Relaxed structures: P63mc CuI(11-20) on Fm-3m SrSe(100)

2 cells of CuI(11-20) on 5 of SrSe(100), with [1-10-1] along [01-3]; the film is strained by +0.4% and −4.3% in the plane and +2.4% along its normal. The learned potential PET-MAD placed the film on the substrate, for up to three pairs of terminations. DFT then relaxed up to 6 Å on each side of the interface, with the rest of the substrate held and the rest of the film rigid, and the same atoms of each slab alone.

The interface (36 Cu, 36 I, 30 Se and 30 Sr atoms), relaxed in r2SCAN+rVV10:
132
Lattice="4.4203 8.8405 0 -8.8405 4.4203 0 0 0 50.4" pbc="T T F"
Se 0.001 0.004 7.014
Se -4.42 4.425 7.014
Se 0.001 4.425 7.014
Se -4.42 8.845 7.014
Se 0.001 8.845 7.014
Sr -2.209 2.214 7.096
Sr -6.629 6.634 7.096
Sr -2.209 6.634 7.096
Sr 2.212 6.634 7.096
Sr -2.209 11.054 7.096
Sr -8.835 4.425 10.133
Sr -4.415 4.425 10.133
Sr 0.005 4.425 10.133
Sr -4.415 8.845 10.133
Sr 0.005 8.845 10.133
Se -2.21 2.214 10.158
Se -6.63 6.634 10.158
Se -2.21 6.634 10.158
Se 2.211 6.634 10.158
Se -2.21 11.054 10.158
Se 0 0 13.269
Sr -2.21 2.21 13.269
Se -4.42 4.42 13.269
Se 0 4.42 13.269
Sr -6.63 6.63 13.269
Sr -2.21 6.63 13.269
Sr 2.21 6.63 13.269
Se -4.42 8.841 13.269
Se 0 8.841 13.269
Sr -2.21 11.051 13.269
Sr 0 0 16.395
Se -2.21 2.21 16.395
Sr -4.42 4.42 16.395
Sr 0 4.42 16.395
Se -6.63 6.63 16.395
Se -2.21 6.63 16.395
Se 2.21 6.63 16.395
Sr -4.42 8.841 16.395
Sr 0 8.841 16.395
Se -2.21 11.051 16.395
Sr -2.217 2.205 19.448
Se -4.412 4.42 19.528
Se -0.004 4.426 19.521
Sr -6.622 6.642 19.515
Sr -2.216 6.638 19.529
Sr 2.22 6.619 19.493
Se 0.019 8.824 19.525
Se 4.416 8.832 19.508
Se -4.419 8.852 19.546
Sr -2.194 11.041 19.529
Se -2.221 2.165 22.473
Sr -8.748 4.41 22.573
Sr -0.035 4.413 22.624
Se -2.204 6.628 22.614
Se 2.219 6.598 22.626
Se -6.679 6.666 22.575
Se -2.163 11.074 22.61
Sr -4.45 4.486 22.652
Sr -4.372 8.81 22.718
Sr -0.059 8.825 22.659
Cu -2.306 1.828 24.74
Cu 2.78 6.791 24.86
I -1.434 3.973 25.825
I 1.283 8.66 25.95
I -5.055 6.291 26.012
I -4.013 10.401 26.09
Cu -3.513 4.591 27.15
Cu -4.28 8.244 27.55
I 0.309 1.028 27.984
I -5.09 2.787 28.099
I 1.517 5.097 28.097
Cu -6.491 7.088 28.074
Cu -3.273 11.911 28.125
Cu -1.115 5.052 28.166
I -1.815 7.551 28.162
Cu 0.163 9.218 28.241
Cu -0.9 1.461 30.178
Cu -4.359 4.065 30.209
Cu 2.262 6.248 30.247
Cu -3.304 8.155 30.162
I -1.791 3.895 30.33
I -5.244 6.475 30.298
I 1.484 8.703 30.343
I -3.988 10.622 30.273
I 0.297 1.005 32.429
I -5.123 2.882 32.428
I 1.507 5.092 32.428
Cu -1.066 5.204 32.428
Cu -6.556 7.059 32.43
I -1.913 7.635 32.429
Cu 0.074 9.269 32.43
Cu -3.276 11.834 32.428
Cu -1.031 1.533 34.589
I -1.808 3.987 34.587
Cu -4.381 4.098 34.587
Cu 2.249 6.309 34.587
I -5.228 6.53 34.589
Cu -3.241 8.164 34.589
I 1.402 8.74 34.589
I -4.018 10.617 34.587
I 0.297 1.005 36.748
I -5.123 2.882 36.746
I 1.507 5.092 36.746
Cu -1.066 5.204 36.746
Cu -6.556 7.059 36.748
I -1.913 7.635 36.748
Cu 0.074 9.269 36.748
Cu -3.276 11.834 36.746
I -1.799 3.959 38.891
Cu -4.372 4.071 38.946
Cu 2.258 6.281 38.946
I -5.218 6.502 38.889
I 1.413 8.712 38.889
I -4.009 10.59 38.891
Cu -1.016 1.508 38.95
Cu -3.227 8.138 38.95
I 0.406 0.961 41.01
I -5.181 2.779 41.008
I 1.449 4.989 41.008
I -1.804 7.591 41.01
Cu -1.322 5.055 41.216
Cu -6.262 7.089 41.214
Cu 0.369 9.299 41.214
Cu -3.532 11.685 41.216
Cu -1.753 1.472 42.303
Cu -3.759 4.476 42.307
Cu 2.872 6.686 42.307
Cu -3.964 8.102 42.303
I -1.614 3.772 43.392
I -5.249 6.24 43.387
I 1.381 8.45 43.387
I -3.824 10.402 43.392

The strained slab of P63mc CuI(11-20) alone (36 Cu and 36 I atoms), relaxed in r2SCAN+rVV10:
72
Lattice="4.4203 8.8405 0 -8.8405 4.4203 0 0 0 30.72" pbc="T T F"
I -1.616 3.781 6.558
I -5.253 6.254 6.559
I 1.378 8.465 6.559
I -3.824 10.419 6.553
Cu -1.744 1.475 7.646
Cu -3.764 4.488 7.644
Cu 2.87 6.7 7.646
Cu -3.953 8.111 7.637
Cu -1.328 5.066 8.733
Cu -6.252 7.105 8.737
Cu 0.376 9.313 8.737
Cu -3.536 11.696 8.733
I 0.408 0.971 8.942
I -5.18 2.79 8.943
I 1.45 5.001 8.942
I -1.804 7.603 8.943
Cu -1.015 1.52 11.001
Cu -4.37 4.085 11.001
Cu 2.26 6.294 11.001
Cu -3.224 8.151 11.005
I -1.798 3.971 11.059
I -5.215 6.515 11.062
I 1.415 8.725 11.062
I -4.008 10.602 11.059
I 0.3 1.016 13.204
I -5.121 2.893 13.203
I 1.509 5.104 13.203
Cu -1.064 5.215 13.203
Cu -6.554 7.07 13.204
I -1.91 7.647 13.204
Cu 0.077 9.28 13.204
Cu -3.274 11.845 13.203
Cu -1.028 1.545 15.364
I -1.806 3.998 15.362
Cu -4.379 4.11 15.362
Cu 2.252 6.32 15.362
I -5.226 6.542 15.363
Cu -3.239 8.175 15.364
I 1.405 8.752 15.363
I -4.016 10.629 15.362
I 0.3 1.016 17.522
I -5.121 2.893 17.521
I 1.509 5.104 17.521
Cu -1.064 5.215 17.521
Cu -6.554 7.07 17.523
I -1.91 7.647 17.522
Cu 0.077 9.28 17.523
Cu -3.274 11.845 17.521
Cu -1.014 1.519 19.725
I -1.796 3.971 19.665
Cu -4.37 4.083 19.721
Cu 2.26 6.293 19.721
I -5.215 6.513 19.663
Cu -3.224 8.15 19.725
I 1.415 8.724 19.663
I -4.006 10.601 19.665
I 0.409 0.972 21.785
I -5.179 2.791 21.782
I 1.451 5.001 21.782
I -1.801 7.603 21.785
Cu -1.319 5.067 21.991
Cu -6.259 7.101 21.989
Cu 0.371 9.311 21.989
Cu -3.529 11.697 21.991
Cu -1.751 1.484 23.078
Cu -3.756 4.487 23.082
Cu 2.874 6.697 23.082
Cu -3.961 8.114 23.078
I -1.612 3.784 24.167
I -5.247 6.252 24.162
I 1.384 8.462 24.162
I -3.822 10.414 24.167
